Relaxed surfaces of ZnSe2 (P42/m)

Miller indices refer to the conventional cell with roughly a = 4.9 Å, c = 6.5 Å. A slab's termination, or an adsorbate's site, needn't be the most stable one. Unless it was free, the lattice is the bulk crystal's, which may come from another functional.

A (102) slab (40 Se and 20 Zn atoms), relaxed in r2SCAN+rVV10 with the first 22 atoms held:
60
Lattice="10.1343 0 0 0 11.7485 0 0 0 26.7569" pbc="T T F"
Se 1.761 5.293 11.178
Se 6.828 5.293 11.178
Se 3.306 3.727 12.097
Se 8.373 3.727 12.097
Se 0.908 8.865 12.528
Se 5.975 8.865 12.528
Zn 0 5.262 12.919
Zn 5.067 5.262 12.919
Zn 0 11.136 12.919
Zn 5.067 11.136 12.919
Se 4.159 7.532 13.31
Se 9.226 7.532 13.31
Se 1.761 0.922 13.741
Se 6.828 0.922 13.741
Se 3.306 11.104 14.66
Se 8.373 11.104 14.66
Se 0.908 4.494 15.092
Se 5.975 4.494 15.092
Zn 0 0.891 15.482
Zn 5.067 0.891 15.482
Zn 0 6.765 15.482
Zn 5.067 6.765 15.482
Se 2.528 1.204 6.578
Se 0.608 5.698 6.98
Se 5.794 5.629 7.17
Zn 0.933 2.245 7.861
Zn 4.085 2.24 7.908
Se 9.409 4.017 8.024
Zn 5.324 7.695 8.075
Zn 0.134 7.604 8.183
Se 3.95 4.679 8.34
Se 1.747 9.47 8.488
Se 6.883 9.527 8.54
Se 5.779 1.529 9.586
Se 3.369 8.067 9.566
Se 8.398 8.085 9.709
Se 0.991 1.485 10.294
Zn 5.064 3.798 10.316
Zn 5.113 9.644 10.322
Zn 0.071 9.667 10.331
Zn 0.003 3.727 10.363
Se 4.197 0.126 10.704
Se 9.219 0.131 10.725
Se 3.997 3.15 15.508
Se 9.169 3.174 15.773
Se 1.785 8.336 16.161
Se 6.842 8.308 16.221
Se 3.315 6.865 17.285
Se 8.436 6.883 17.306
Se 6.146 0.198 17.547
Se 1.014 0.367 17.659
Zn 4.909 8.689 17.721
Zn 10.011 8.748 17.67
Se 3.45 3.215 17.764
Zn 9.86 2.417 18.037
Zn 5.633 2.376 18.428
Se 4.395 10.744 18.63
Se 9.512 10.73 18.711
Se 6.925 4.093 19.227
Se 8.929 3.103 20.014

A (113) slab (36 Se and 18 Zn atoms), relaxed in r2SCAN+rVV10:
54
Lattice="7.1661 0 0 3.583 12.2828 0 0 0 29.4511" pbc="T T F"
Se 8.713 10.197 6.994
Se 5.164 3.444 7.074
Zn 9.711 12.03 7.925
Zn 3.99 4.995 8.337
Se 6.421 7.294 8.439
Se 4.061 7.407 8.529
Se 1.273 0.402 8.585
Se 4.918 1.763 8.73
Zn 7.229 9.567 8.741
Zn 7.059 1.921 9.945
Se 5.383 10.793 9.93
Se 7.736 4.316 10.204
Se 2.935 4.241 10.482
Se 8.938 9.828 10.654
Zn 3.463 6.642 10.832
Zn 7.161 11.233 11.587
Se 8.82 7.854 11.975
Se 4.169 1.306 12.128
Se 6.545 1.172 12.261
Se 5.432 6.897 12.326
Zn 7.152 3.562 12.501
Zn 3.601 8.12 13.447
Se 5.318 4.851 13.537
Se 6.515 10.351 13.843
Se 4.142 10.511 13.752
Se 1.891 3.763 14.106
Zn 3.533 0.402 14.339
Zn 7.216 5.09 15.112
Se 1.693 1.729 15.345
Se 7.817 7.424 15.609
Se 3.024 7.263 15.699
Se 5.431 0.641 15.914
Zn 3.565 9.654 16.004
Zn 3.597 1.93 16.95
Se 8.9 10.877 17.125
Se 4.204 4.32 17.19
Se 6.58 4.186 17.324
Se 5.512 9.921 17.476
Zn 7.171 6.542 17.864
Zn 3.703 11.133 18.619
Se 5.394 7.946 18.797
Se 0.648 1.251 18.97
Se 3.013 1.176 19.247
Zn 3.69 3.571 19.506
Se 8.949 6.981 19.522
Se 5.831 3.729 20.721
Zn 7.103 8.208 20.71
Se 2.31 5.09 20.866
Se 3.105 10.367 20.922
Se 7.911 10.481 21.012
Zn 6.759 0.497 21.114
Zn 4.622 5.745 21.526
Se 5.585 2.048 22.377
Se 5.619 7.577 22.457
